Relaxed structures: In0.3125Ga0.6875As0.3125Sb0.6875/In0.1875Al0.8125As on InP(001)

Each layer is strained to the substrate's lattice, and an alloy is one quasirandom cell.

A superlattice of the two layers (Al20As30Ga17In11Sb18), relaxed in r2SCAN:
96
Lattice="8.3226 0 0 0 8.3226 0 0 0 35.6946" pbc="T T T"
Ga 0.014 4.167 0.613
Ga 4.151 4.158 0.659
Ga 4.198 8.301 0.774
In 8.284 8.311 0.773
Sb 2.073 4.146 2.228
Sb 6.253 4.22 2.16
As 6.145 8.222 2.273
Sb 2.169 0.029 2.454
In 6.225 2.006 3.803
Ga 6.207 6.276 3.761
Ga 2.097 6.161 3.867
Ga 2.091 2.183 3.955
Sb 8.29 6.155 5.349
Sb 4.179 6.147 5.42
Sb 0.034 2.184 5.547
Sb 4.125 2.198 5.571
In 0.052 8.255 7.098
In 4.097 8.285 7.144
Ga 4.255 4.224 7.199
Ga 8.245 4.248 7.161
As 6.255 4.297 8.629
Sb 2.083 4.205 8.72
Sb 6.257 8.214 8.817
Sb 2.05 8.303 8.965
In 6.312 2.237 10.236
Ga 6.238 6.11 10.333
Ga 2.01 2.152 10.375
Ga 2.093 6.184 10.443
As 8.307 6.11 11.732
As 0.054 2.198 11.831
As 4.182 6.201 11.801
Sb 4.117 2.083 11.914
Ga 0.04 4.191 13.25
In 8.264 8.28 13.241
Ga 4.134 4.28 13.308
Ga 4.224 8.167 13.338
Sb 6.255 4.246 14.777
As 6.174 8.184 14.824
Sb 2.082 4.209 14.897
Sb 2.145 8.285 14.942
In 6.2 1.98 16.346
Ga 2.124 2.103 16.449
Ga 6.231 6.293 16.386
Ga 2.08 6.231 16.533
Sb 0.058 2.155 18.024
Sb 8.278 6.184 18.01
Sb 4.105 2.071 18.13
Sb 4.194 6.249 18.051
In 0.014 0.005 19.728
Al 4.173 4.18 19.676
Al 8.31 4.171 19.701
Al 4.149 8.303 19.7
As 2.101 4.179 21.061
As 6.221 4.161 21.078
As 6.126 0.005 21.159
As 2.199 8.309 21.183
Al 2.134 2.104 22.461
Al 6.187 2.095 22.473
Al 2.129 6.221 22.487
Al 6.191 6.232 22.471
As 0.002 2.084 23.703
As 8.318 6.241 23.716
As 4.158 2.096 23.916
As 4.164 6.229 23.92
In 0 0.004 25.284
Al 4.16 0.002 25.296
Al 4.162 4.162 25.293
In 8.321 4.159 25.289
As 2.19 4.162 26.748
As 6.131 4.161 26.75
As 2.176 0.001 26.768
As 6.145 0.002 26.767
Al 2.128 2.094 28.103
Al 6.194 2.094 28.103
Al 2.127 6.23 28.103
Al 6.195 6.229 28.104
As -0.001 2.18 29.375
As 0 6.142 29.381
As 4.162 2.075 29.524
As 4.16 6.246 29.526
In 8.319 0.003 30.846
Al 4.164 0.001 30.891
Al 0.003 4.158 30.852
Al 4.159 4.159 30.87
As 2.091 4.152 32.239
As 6.233 4.16 32.228
As 2.169 0.004 32.32
As 6.154 8.321 32.332
Al 2.112 2.088 33.643
Al 6.214 2.103 33.627
Al 2.107 6.229 33.613
Al 6.216 6.216 33.628
As 8.316 2.135 34.929
As 0.01 6.183 34.908
As 4.173 2.06 35.039
As 4.151 6.245 35.017
